Relaxed crystal structures

SrMgF4 (P21), relaxed in r2SCAN:
{"group": "P2_1", "cell": {"a": 7.473, "b": 16.888, "c": 7.801, "beta": 105}, "sites": [["Sr", "2a", 0.1576, 0, 0.1632], ["Sr", "2a", 0.1521, 0.67, 0.6604], ["Sr", "2a", 0.1681, 0.3349, 0.6652], ["Sr", "2a", 0.1821, 0.6799, 0.1679], ["Sr", "2a", 0.2151, 0.0187, 0.683], ["Sr", "2a", 0.2318, 0.3542, 0.1828], ["Mg", "2a", 0.3263, 0.8596, 0.4563], ["Mg", "2a", 0.3262, 0.8571, 0.9559], ["Mg", "2a", 0.3319, 0.1936, 0.9598], ["Mg", "2a", 0.3387, 0.1927, 0.4557], ["Mg", "2a", 0.3383, 0.5245, 0.4621], ["Mg", "2a", 0.3428, 0.5251, 0.9584], ["F", "2a", 0.0892, 0.9198, 0.8712], ["F", "2a", 0.0958, 0.5839, 0.3864], ["F", "2a", 0.0984, 0.9248, 0.4287], ["F", "2a", 0.1006, 0.2591, 0.9276], ["F", "2a", 0.113, 0.2598, 0.3744], ["F", "2a", 0.1118, 0.5888, 0.9134], ["F", "2a", 0.16, 0.7656, 0.4276], ["F", "2a", 0.171, 0.1002, 0.4007], ["F", "2a", 0.172, 0.4334, 0.9029], ["F", "2a", 0.177, 0.0989, 0.9388], ["F", "2a", 0.2124, 0.4256, 0.446], ["F", "2a", 0.2091, 0.756, 0.9098], ["F", "2a", 0.275, 0.1906, 0.6921], ["F", "2a", 0.2763, 0.859, 0.1942], ["F", "2a", 0.3372, 0.5467, 0.7099], ["F", "2a", 0.3495, 0.507, 0.2118], ["F", "2a", 0.3821, 0.8705, 0.7192], ["F", "2a", 0.3841, 0.2072, 0.2193], ["F", "2a", 0.4206, 0.9723, 0.4557], ["F", "2a", 0.4237, 0.9681, 0.0051], ["F", "2a", 0.4312, 0.3054, 0.9497], ["F", "2a", 0.4344, 0.634, 0.4464], ["F", "2a", 0.4515, 0.2982, 0.5249], ["F", "2a", 0.4521, 0.63, 0.0381]]}
